Relaxed structures: amorphous La34Hf31Zr25Si10 oxide

A learned potential made each cell by melting and quenching, and DFT then relaxed it at 0 K.

A cell of the glass, with its volume free (Hf11La12O66Si4Zr9), relaxed in r2SCAN+rVV10:
102
Lattice="11.2881 0 0 0 11.2881 0 0 0 11.2881" pbc="T T T"
La 10.405 1.467 0.038
O 10.318 7.087 0.028
O 5.424 1.086 0.094
O 8.26 5.361 0.373
O 5.263 5.939 0.434
Hf 3.374 6.923 0.656
O 1.653 7.857 0.657
La 3.21 2.087 0.784
O 8.473 8.816 0.832
O 8.476 0.106 1.266
O 9.126 2.922 1.446
O 3.556 10.626 1.376
O 0.753 5.2 1.6
Si 8.56 4.406 1.685
O 6.167 10.17 1.735
La 6.956 1.77 1.847
Zr 9.445 7.168 1.804
Si 7.827 10 1.768
La 1.261 9.755 1.895
O 0.173 0.59 1.961
O 7.236 7.059 2.288
O 4.334 3.801 2.374
Zr 5.51 5.413 2.356
O 1.631 2.797 2.476
O 7.147 4.064 2.485
O 3.826 6.673 2.586
O 9.383 5.343 2.734
O 10.772 8.224 2.798
Si 0.953 4.262 2.888
O 4.103 1.343 2.989
Hf 4.619 10.692 3.189
O 8.214 9.682 3.415
O 11.01 3.575 3.718
O 2.818 9.873 3.704
Zr 0.091 1.432 3.78
O 9.293 1.364 3.831
O 6.379 0.666 3.887
Zr 3.248 2.91 3.98
O 2.059 4.77 4.008
Hf 6.962 7.602 4.217
O 5.512 9.025 4.155
O 5.763 6.037 4.327
O 0.454 10.697 4.453
Hf 8.081 0.121 4.76
O 1.989 1.452 4.853
La 10.387 8.903 4.988
La 9.18 3.845 5.138
O 8.757 7.144 5.075
La 3.548 6.326 5.162
O 4.247 3.523 5.539
Hf 2.249 10.771 5.466
O 4.269 11.182 5.467
O 7.931 1.823 6.096
O 10.731 2.042 6.051
O 3.267 8.752 6.128
O 9.437 10.744 6.139
Hf 5.2 9.392 6.164
La 5.586 1.709 6.306
O 6.619 7.897 6.297
O 10.938 4.752 6.411
O 6.782 10.697 6.401
O 7.449 5.137 6.577
O 2.124 6.487 7.049
O 10.345 7.901 7.099
Zr 8.345 7.019 7.189
Hf 9.382 1.074 7.417
O 4.816 5.804 7.365
O 1.691 10.523 7.441
Hf 0.2 3.108 7.631
Hf 0.232 6.285 7.619
Si 6.222 5.058 7.664
O 2.066 2.36 7.94
O 5.83 3.505 8.046
O 9.346 3.14 8.143
O 5.095 9.292 8.168
O 5.923 0.786 8.517
La 2.843 8.61 8.484
Zr 7.001 10.236 8.538
O 11.005 1.353 8.636
La 3.222 4.414 8.615
O 9.579 5.996 8.598
O 8.026 8.401 8.676
O 0.847 4.718 8.817
O 8.772 11.158 8.913
O 6.983 5.724 8.976
Zr 1.596 0.564 9.155
O 0.755 7.385 9.302
Zr 8.82 4.417 9.7
La 10.247 8.894 9.699
Hf 5.895 2.283 9.781
O 3.292 10.886 9.814
O 4.197 3.174 10.247
O 0.343 10.578 10.309
O 6.573 9.838 10.428
O 7.613 2.874 10.473
O 1.4 1.814 10.746
O 10.511 4.143 10.676
O 2.602 5.574 10.669
La 6.737 7.403 10.787
Zr 0.552 5.76 10.857
O 4.347 8.339 10.858
Hf 4.75 10.368 11.086

A cell of the glass, with its volume free (Hf11La12O64Si3Zr9), relaxed in r2SCAN+rVV10:
99
Lattice="11.2166 0 0 0 11.2166 0 0 0 11.2166" pbc="T T T"
O 0.128 5.199 0.139
O 11.052 0.216 0.204
La 0.243 2.884 0.307
O 5.26 11.024 0.303
O 3.191 3.887 0.721
Si 4.139 5.261 0.681
O 8.024 10.777 0.779
O 5.607 4.656 0.912
La 0.851 7.225 0.896
Hf 1.599 10.719 1.016
La 8.222 8.098 1.083
Zr 7.662 4.525 1.281
O 3.415 6.407 1.556
Hf 6.528 0.856 1.725
O 2.009 1.39 1.695
O 2.704 9.183 1.679
Zr 9.822 11.111 1.737
O 10.283 9.066 1.896
O 7.25 2.669 2.188
O 7.267 6.337 2.184
O 10.308 1.834 2.301
O 4.693 1.715 2.367
Hf 3.174 3.038 2.592
O 1.2 3.535 2.843
O 9.163 4.53 2.806
O 0.419 10.891 2.997
O 8.189 0.397 3.229
O 0.93 6.991 3.173
O 5.723 10.729 3.24
Hf 0.728 1.591 3.547
La 3.261 7.671 3.484
O 7.762 8.596 3.528
O 4.14 4.379 3.722
La 8.554 2.726 4.097
La 11.137 5.065 4.149
Zr 7.427 6.593 4.108
O 2.709 1.837 4.299
O 5.419 7.079 4.35
La 10.899 8.74 4.294
Zr 4.576 0.716 4.411
O 6.833 4.539 4.405
Zr 7.413 10.267 4.487
O 9.364 6.789 4.664
Si 5.334 4.1 4.798
O 1.861 9.157 4.882
O 10.769 2.26 4.987
O 5.297 2.488 5.166
O 9.141 10.26 5.614
O 6.183 0.038 5.786
O 0.223 6.752 5.899
O 3.565 11.079 5.912
O 9.632 4.423 6.113
O 3.119 6.996 6.053
O 4.901 4.817 6.185
Hf 5.225 6.89 6.335
O 7.316 7.001 6.341
O 1.192 4.244 6.367
O 4.854 8.88 6.589
Hf 2.842 9.073 6.592
La 3.114 2.935 6.733
Hf 9.486 6.416 6.729
Zr 10.776 2.921 7.097
Hf 1.587 6.088 7.22
O 1.173 1.651 7.311
O 9.289 1.458 7.51
Zr 5.028 11.016 7.539
O 9.659 8.364 7.6
Hf 9.484 10.669 7.557
O 1.745 8.006 7.984
O 3.082 4.98 8.205
O 3.762 1.358 8.331
O 3.108 10.149 8.311
O 0.109 10.411 8.315
O 8.496 5.666 8.375
O 11.143 6.272 8.446
O 5.339 6.492 8.372
O 6.459 0.902 8.556
Zr 1.811 0.481 8.864
O 10.373 3.614 8.925
O 5.625 9.715 8.944
Si 4.488 5.245 9.005
La 7.391 7.698 8.963
Hf 0.038 8.397 9.019
La 7.666 2.901 9.078
O 8.417 10.104 9.105
O 5.3 3.857 9.196
O 1.784 2.142 9.993
Zr 9.797 5.418 10.011
Hf 6.858 10.851 10.198
O 4.02 5.954 10.414
O 10.078 7.576 10.463
La 4.203 1.98 10.633
O 1.258 8.963 10.602
La 4.042 9.072 10.64
O 2.812 11.127 10.716
O 6.544 8.709 10.922
O 6.794 1.67 10.957
O 8.894 3.687 11.019
O 8.046 6.072 10.967

A cell of the glass, with its volume free (Hf11La12O66Si4Zr9), relaxed in r2SCAN+rVV10:
102
Lattice="11.2367 0 0 0 11.2367 0 0 0 11.2367" pbc="T T T"
O 9.51 8.372 0.426
O 1.126 6.78 0.541
La 9.325 11.092 0.519
O 0.721 10.929 0.647
O 10.746 4.506 0.702
O 5.637 9.107 0.702
O 10.408 2.007 0.763
Hf 10.437 6.539 0.779
Hf 7.383 8.225 0.767
O 3.744 10.786 0.888
La 6.377 4.834 1.281
Si 9.92 3.37 1.507
Hf 2.842 6.102 1.505
La 5.861 0.217 1.62
O 8.326 3.607 1.636
O 2.121 2.187 1.742
Zr 2.227 0.172 1.843
O 4.17 4.61 1.916
O 7.748 9.887 1.889
O 6.819 7.038 2.27
O 9.504 6.412 2.588
O 8.624 0.946 2.683
O 3.473 7.558 2.652
O 5.149 2.232 2.875
Zr 3.413 3.183 3.101
O 10.442 3.327 3.093
O 10.175 9.963 3.062
O 2.06 5.321 3.332
O 1.355 10.463 3.543
La 10.811 1.07 3.569
O 0.677 7.817 3.587
O 6.571 4.883 3.75
Hf 8.146 10.411 3.832
Hf 7.877 6.564 3.887
Si 0.191 9.317 3.863
O 6.249 10.987 4.026
O 2.881 1.067 4.139
La 8.114 2.987 4.094
La 11.039 5.557 4.361
Hf 2.654 7.227 4.416
O 8.35 8.49 4.593
O 8.86 5.078 4.887
O 3.995 3.708 5.045
O 9.031 0.401 5.141
La 4.993 1.261 5.287
O 2.543 8.958 5.493
O 0.042 9.647 5.473
Zr 5.609 5.005 5.553
O 4.097 6.417 5.604
O 6.772 6.793 5.747
O 6.609 2.953 5.823
Hf 2.034 11.094 5.774
O 0.278 1.327 5.855
O 1.406 6.495 5.914
O 0.376 3.984 6.156
O 10.195 6.991 6.475
O 9.328 2.794 6.641
Hf 8.164 8.11 6.617
Si 10.98 2.632 6.746
O 3.877 10.845 6.651
O 2.704 1.718 6.825
La 2.552 4.521 6.966
Hf 0.704 8.212 6.954
La 4.555 8.567 7.002
La 9.922 0.042 7.301
O 6.928 9.591 7.261
O 5.816 4.675 7.527
O 9.633 9.099 7.588
O 1.185 10.36 7.633
Zr 7.278 2.775 7.762
La 9.954 5.212 8.042
O 2.531 7.762 7.969
O 5.617 1.484 8.092
O 0.003 2.414 8.329
O 8.075 6.983 8.318
Hf 3.639 0.994 8.407
O 8.095 0.977 8.362
O 0.968 5.189 8.827
O 3.614 5.534 8.839
O 7.947 4.234 8.906
O 0.301 8.092 9.02
Zr 6.404 5.936 9.128
O 5.352 7.708 9.062
Hf 6.724 10.901 9.083
O 3.39 2.955 9.185
O 4.687 10.435 9.187
Zr 9.451 8.301 9.515
O 2.115 0.737 9.74
Zr 1.994 6.758 9.685
O 10.288 10.395 9.725
Zr 1.062 10.252 9.805
Si 3.824 4.339 9.931
O 9.908 6.376 10.111
O 7.711 9.336 10.058
O 5.377 4.409 10.371
La 1.043 2.826 10.494
O 2.315 8.893 10.452
Zr 4.316 8.83 10.564
O 6.996 0.524 10.88
O 7.17 6.45 10.947
O 2.623 4.576 11.03
O 3.748 6.922 11.096

A cell of the glass, with its volume free (Hf11La12O64Si3Zr9), relaxed in r2SCAN+rVV10:
99
Lattice="11.0431 0 0 0 11.0431 0 0 0 11.0431" pbc="T T T"
Hf 6.326 2.655 0.142
Zr 5.942 5.955 0.149
Hf 9.088 5.568 0.235
O 1.4 9.024 0.156
O 4.422 1.438 0.272
O 9.307 10.008 0.259
O 7.5 4.199 0.507
O 5.239 7.806 0.496
O 7.799 1.43 0.911
O 0.799 3.968 0.867
Si 3.328 0.4 1.046
O 1.803 6.498 1.012
La 3.377 3.514 1.39
O 3.687 9.902 1.372
O 6.117 10.643 1.438
La 9.952 2.059 1.568
O 7.325 6.215 1.826
Zr 2.167 8.39 1.925
Si 9.217 9.709 1.9
O 4.915 5.289 1.995
O 5.724 2.753 2.128
O 7.778 8.914 2.134
O 9.814 5.854 2.156
Hf 5.502 8.848 2.191
O 2.923 1.17 2.419
Zr 0.666 5.235 2.621
O 10.163 8.584 2.623
O 9.271 0.071 2.702
Hf 6.634 4.487 2.88
O 3.856 7.92 2.953
O 1.445 9.841 3.145
O 8.129 3.016 3.223
Zr 8.469 7.231 3.242
O 10.813 3.33 3.275
La 6.953 0.858 3.447
O 2.354 4.347 3.36
O 1.28 7.108 3.485
O 6.407 7.816 3.929
O 4.8 10.265 3.995
Hf 2.857 0.069 4.222
O 7.988 5.437 4.29
La 3.719 6.059 4.288
Hf 0.425 8.641 4.546
O 5.538 4.464 4.591
Zr 9.321 3.847 4.697
O 1.012 0.893 5.015
O 3.504 1.799 5.016
O 10.982 5.067 4.986
O 9.454 7.763 5.022
La 1.474 3.163 5.388
Hf 5.464 8.878 5.48
O 2.204 9.606 5.462
O 7.249 10.193 5.48
O 10.244 10.155 5.54
O 6.44 1.833 5.591
O 9.696 1.908 5.584
Si 10.716 0.637 5.913
Hf 4.872 3.038 5.939
O 4.55 7.184 6.108
O 3.224 4.366 6.241
O 0.989 7.611 6.233
Hf 8.647 9.036 6.45
La 6.924 5.869 6.611
O 8.842 4.38 6.679
O 6.772 8.278 6.995
O 4.518 9.841 7.012
La 10.799 5.876 7.229
La 6.321 0.415 7.413
O 5.75 4.166 7.386
Zr 2.156 8.921 7.372
O 10.877 0.759 7.514
O 4.431 1.867 7.7
O 8.97 7.298 7.722
O 0.341 3.532 7.751
La 9.286 2.549 8.135
O 8.901 9.982 8.197
O 2.314 10.689 8.443
La 3.762 4.873 8.521
O 0.402 8.563 8.654
O 2.909 7.624 8.774
La 5.121 8.489 9.002
O 1.38 5.466 9.237
O 5.462 6.26 9.208
Zr 3.531 1.038 9.281
O 7.145 1.576 9.517
Zr 8.94 8.253 9.492
O 5.233 10.852 9.583
O 2.624 2.928 9.671
La 0.294 10.743 9.718
O 9.772 4.407 9.823
Hf 0.727 3.617 9.854
O 7.191 9.116 9.941
O 10.617 1.913 10.194
Zr 1.275 7.314 10.161
O 7.792 6.661 10.298
O 4.967 4.109 10.645
O 10.29 7.096 10.579
Hf 7.077 10.88 10.784
O 2.157 0.566 10.977

A cell of the glass, with its volume free (Hf11La12O64Si4Zr8), relaxed in r2SCAN+rVV10:
99
Lattice="11.2215 0 0 0 11.2215 0 0 0 11.2215" pbc="T T T"
O 6.249 4.877 0.037
O 9.294 0.834 0.119
O 6.804 1.777 0.139
O 1.342 4.397 0.153
Zr 5.764 8.144 0.429
O 6.988 9.741 0.509
Si 4.828 4.326 0.574
O 9.819 7.549 0.933
La 2.849 1.88 1.004
O 1.391 7.135 1.088
Zr 6.019 0.176 1.166
O 0.369 1.149 1.276
O 3.855 5.491 1.268
O 4.617 9.563 1.347
La 8.164 5.846 1.466
O 8.816 3.498 1.571
O 2.174 10.671 1.694
O 4.999 3.355 1.866
Zr 1.759 5.162 1.968
O 6.01 7.036 2.014
O 10.784 9.957 2.138
Hf 0.09 7.948 2.286
Si 0.711 11.088 2.252
O 7.597 0.176 2.601
O 4.598 0.831 2.612
La 9.554 1.625 2.635
O 2.318 3.205 2.894
O 11.159 5.863 2.894
Zr 4.666 5.961 3.265
O 6.613 5.024 3.392
La 3.605 9.906 3.453
O 2.64 5.88 3.619
O 0.777 0.544 3.742
Hf 4.931 2.544 3.723
O 1.401 8.539 3.714
O 8.762 6.393 3.925
O 10.97 3.195 4.192
O 4.312 7.658 4.253
O 6.585 1.884 4.465
Hf 10.246 5.013 4.508
O 5.915 9.778 4.487
Hf 7.51 10.942 4.548
Si 7.44 5.662 4.609
Hf 1.593 2.424 4.695
O 4.586 4.365 4.709
O 8.971 1.248 4.819
O 3.657 1.857 5.154
O 8.922 9.709 5.199
O 8.278 4.4 5.295
O 6.68 6.759 5.522
La 1.86 7.242 5.474
O 10.919 6.2 5.842
O 3.695 9.932 5.805
Hf 5.351 8.4 5.852
O 2 3.875 5.956
Hf 7.668 2.491 6.101
La 10.506 0.134 6.184
O 1.417 1.059 6.289
O 7.358 0.436 6.648
Zr 3.961 3.719 6.576
La 9.213 7.799 6.645
O 0.158 8.974 6.605
O 3.81 7.595 6.931
Zr 3.201 0.251 6.996
O 9.46 2.67 7.024
O 5.965 3.107 6.981
O 6.765 9.101 7.187
Si 6.702 10.628 7.786
O 3.525 2.179 7.906
O 8.542 5.744 7.911
O 5.15 11.164 7.923
O 3.263 4.972 8.085
Hf 9.611 4.061 8.422
O 2.326 10.337 8.379
Hf 0.56 9.244 8.542
O 10.617 11.019 8.525
O 0.136 4.939 8.564
O 5.582 6.171 8.588
Hf 3.689 6.831 8.697
O 10.066 8.138 8.947
O 1.747 7.606 9.094
La 1.792 3.443 9.156
O 7.632 3.396 9.204
O 7.474 10.797 9.166
La 5.556 1.949 9.301
Zr 7.209 5.64 9.436
O 10.351 2.612 9.748
O 1.776 1.332 10.207
Zr 11.095 0.732 10.327
O 4.301 8.015 10.252
La 11.191 6.41 10.383
O 9.127 4.937 10.508
O 4.039 3.483 10.647
O 7.42 7.306 10.63
La 8.939 9.476 10.632
O 0.446 9.913 10.585
La 2.945 9.921 10.711
O 4.476 0.525 10.978
Hf 8.553 2.736 10.951

A cell of the glass, with its volume free (Hf11La12O64Si3Zr9), relaxed in r2SCAN+rVV10:
99
Lattice="11.2121 0 0 0 11.2121 0 0 0 11.2121" pbc="T T T"
Zr 2.355 0.593 0.045
Si 9.371 5.625 0.229
O 3.584 8.127 0.166
O 8.206 4.456 0.335
O 2.149 5.208 0.336
O 8.436 6.994 0.427
La 1.323 7.388 0.535
O 8.669 10.069 0.578
O 1.833 2.497 0.912
O 5.766 2.831 1.016
O 0.49 0.184 1.139
O 10.499 5.73 1.394
O 10.902 8.892 1.439
O 6.041 11.159 1.477
Hf 7.784 2.842 1.582
O 3.504 0.434 1.746
Zr 11.144 2.113 1.742
O 9.258 1.442 1.878
Hf 8.969 8.297 1.877
La 4.633 9.311 1.909
Hf 2.322 4.175 1.984
Zr 7.995 11.008 2.344
Hf 5.122 1.605 2.563
O 1.877 8.341 2.724
O 0.538 3.854 2.781
O 7.313 9.053 2.812
O 3.447 2.813 3.036
O 8.747 4.043 3.011
O 7.13 1.465 3.127
Hf 0.47 9.986 3.108
O 3.33 5.503 3.168
O 9.604 10.112 3.22
O 9.665 7.248 3.379
O 0.488 1.043 3.529
O 5.883 3.519 3.5
Zr 10.414 5.351 3.699
O 4.471 8.232 3.87
Hf 2.392 1.335 4.236
Hf 2.74 7.237 4.233
O 2.297 10.498 4.179
O 4.435 0.815 4.384
Hf 7.441 4.32 4.559
O 0.907 6.117 4.565
Zr 4.307 4.186 4.653
O 0.083 9.277 4.974
O 5.937 5.516 5.107
O 8.843 5.689 5.152
La 8.775 8.359 5.316
O 2.562 3.118 5.352
O 10.915 3.904 5.468
La 4.876 9.919 5.588
O 3.282 5.707 5.768
O 2.846 8.363 5.944
O 8.087 3.091 5.961
O 1.414 0.884 6.117
La 10.319 1.744 6.147
Zr 1.581 9.981 6.108
Hf 1.459 4.752 6.199
O 8.867 10.565 6.177
O 6.513 8.472 6.252
O 5.165 3.248 6.393
O 6.389 0.347 6.766
La 5.265 6.66 7.013
Hf 6.684 2.352 7.335
Si 7.831 10.948 7.336
O 3.294 10.533 7.405
La 9.222 5.028 7.458
O 9.431 7.555 7.482
La 3.288 1.875 7.647
O 0.372 5.778 7.573
O 8.426 1.171 7.884
O 2.326 3.954 7.873
O 0.885 9.375 7.904
O 10.526 2.997 8.171
O 7.069 6.027 8.277
Zr 0.053 7.616 8.428
O 7.529 10.057 8.647
O 7.793 3.459 8.689
O 5.438 2.088 8.941
O 4.497 8.213 8.875
Zr 2.765 9.377 9.083
O 1.815 7.479 9.434
La 7.932 7.883 9.409
O 2.143 1.772 9.63
Zr 9.312 2.152 9.642
O 10.208 0.391 9.665
La 1.064 3.965 9.777
O 10.035 5.671 9.939
O 10.317 8.45 10.014
La 6.135 4.124 10.195
O 3.875 10.812 10.205
La 6.186 0.059 10.309
O 5.206 6.17 10.415
Si 4.844 7.721 10.42
O 1.456 9.983 10.575
O 6.045 8.709 10.943
O 7.751 1.801 10.959
Hf 10.591 10.216 10.951
O 10.518 2.891 11.127
